Relaxed point defects in LaInS3 (Pnma)

Each is one defect in a periodic cell, named by the atoms that it adds and removes. Nearby atoms may have rearranged, and its site needn't be the most stable one. Unless it was free, the lattice is the bulk crystal's, which may come from another functional.

In in place of one La atom (In17La15S48, charge -2), loosely relaxed in r2SCAN:
80
Lattice="8.0615 -8.0673 0 8.0615 8.0673 0 0 0 13.6558" pbc="T T T"
S 9.25 -4.996 0.035
S 1.19 -1.052 0.036
S 9.263 -1.02 0.154
S 9.262 3.04 0.153
In 5.309 -5.043 0.8
In 5.318 -0.996 0.801
In 13.37 -1.007 0.801
In 5.316 3.014 0.8
S 3.798 -3.004 1.545
S 11.859 -3.044 1.545
S 3.872 1.009 1.572
S 11.867 1.009 1.556
In 8.696 -7.067 2.337
La 8.822 -3.145 2.295
La 8.803 1.004 2.293
La 8.823 5.169 2.294
S 6.615 -1.023 2.947
S 6.624 3.041 2.939
S 6.452 -4.982 3.009
S 14.507 -1.064 3.015
S 10.595 3.029 3.849
S 10.73 -4.98 3.932
S 2.676 -1.069 3.935
S 10.61 -1.011 3.859
La 4.771 -3.035 4.515
La 12.836 -3.037 4.515
La 4.78 1.014 4.493
La 12.848 1.024 4.501
S 7.857 1.007 5.243
S 7.837 -7.061 5.32
S 7.876 -3.039 5.251
S 7.875 5.056 5.251
In 9.374 -5.063 6.015
In 1.312 -0.99 6.015
In 9.356 -1.017 6.015
In 9.356 3.033 6.013
S 5.233 -5.029 6.691
S 5.254 -1.007 6.685
S 13.293 -1.023 6.68
S 5.254 3.021 6.695
S 10.868 -3.022 7.024
S 2.822 1.01 7.015
S 10.874 1.011 6.971
S 10.869 5.044 7.016
In 6.76 -3.026 7.622
In 6.756 1.008 7.621
In 14.837 1.007 7.627
In 6.76 5.044 7.622
S 8.263 -5.024 8.409
S 8.262 -0.997 8.388
S 8.265 3.015 8.386
S 8.264 7.043 8.412
La 11.324 -1.009 9.13
La 11.326 3.029 9.13
La 3.263 -1.01 9.16
La 3.263 3.031 9.16
S 5.503 -3.022 9.792
S 5.517 1.01 9.794
S 13.555 1.012 9.77
S 5.503 5.045 9.792
S 9.536 -2.993 10.645
S 9.54 5.006 10.645
S 1.482 1.009 10.683
S 9.517 1.009 10.686
La 7.292 -5.047 11.339
La 7.288 -1.018 11.346
La 7.28 3.034 11.341
La 7.294 7.061 11.342
S 4.236 -0.988 12.069
S 12.266 -1.02 12.073
S 4.232 3.005 12.067
S 12.265 3.033 12.07
In 10.77 -3.051 12.825
In 10.773 5.069 12.825
In 2.648 1.01 12.934
In 10.767 1.008 12.853
S 14.837 1.009 13.395
S 6.823 -3.026 13.503
S 6.864 1.009 13.458
S 6.824 5.038 13.502

In in place of one La atom (In17La15S48, charge -1, atomic moments summing to 0.7 μB), loosely relaxed in r2SCAN:
80
Lattice="8.0615 -8.0673 0 8.0615 8.0673 0 0 0 13.6558" pbc="T T T"
S 9.245 -5.048 0.115
S 1.185 -0.994 0.122
S 9.275 -1.032 0.16
S 9.274 3.055 0.161
In 5.242 -4.99 0.783
In 13.3 -1.061 0.783
In 5.356 -0.984 0.806
In 5.356 3.002 0.805
S 11.868 -3.066 1.569
S 3.808 -2.985 1.569
S 3.908 1.01 1.57
S 11.861 1.01 1.564
In 8.207 -7.061 2.019
La 8.859 -3.113 2.321
La 8.813 1.011 2.308
La 8.861 5.139 2.326
S 6.521 -5.065 2.935
S 14.579 -0.985 2.937
S 6.64 -1.034 2.957
S 6.64 3.054 2.955
S 10.728 -4.983 3.922
S 2.67 -1.07 3.924
S 10.622 -1.005 3.866
S 10.62 3.022 3.865
La 4.77 -3.017 4.539
La 12.832 -3.038 4.537
La 4.765 1.008 4.484
La 12.82 1.008 4.541
S 7.873 -3.052 5.247
S 7.871 5.068 5.248
S 7.856 -7.06 5.275
S 7.864 1.008 5.253
In 9.38 -5.071 6.003
In 1.318 -0.979 6.003
In 9.354 -1.024 6.02
In 9.353 3.041 6.02
S 5.243 -5.037 6.68
S 5.26 -1.011 6.69
S 13.302 -1.016 6.681
S 5.26 3.024 6.693
S 10.873 -3.019 7.026
S 2.829 1.009 7.005
S 10.872 1.011 6.974
S 10.874 5.039 7.023
In 6.77 -3.027 7.628
In 6.759 1.008 7.628
In 14.855 1.008 7.61
In 6.77 5.043 7.628
S 8.272 -5.031 8.401
S 8.27 -1.004 8.396
S 8.27 3.023 8.397
S 8.273 7.049 8.403
La 11.331 -1.001 9.125
La 11.334 3.022 9.125
La 3.266 -0.996 9.157
La 3.266 3.015 9.156
S 5.507 -3.024 9.796
S 5.521 1.01 9.804
S 13.573 1.012 9.767
S 5.508 5.045 9.795
S 9.529 -3.022 10.673
S 1.477 1.008 10.71
S 9.524 1.008 10.687
S 9.528 5.037 10.675
La 7.303 -5.047 11.319
La 7.295 -1.015 11.34
La 7.295 3.03 11.342
La 7.304 7.061 11.321
S 4.226 -0.997 12.086
S 12.266 -1.018 12.064
S 4.227 3.012 12.083
S 12.266 3.033 12.064
In 10.774 -3.059 12.844
In 10.774 5.074 12.845
In 2.68 1.01 12.948
In 10.764 1.008 12.854
S 14.788 1.007 13.434
S 6.831 -3.036 13.497
S 6.893 1.006 13.457
S 6.832 5.051 13.499
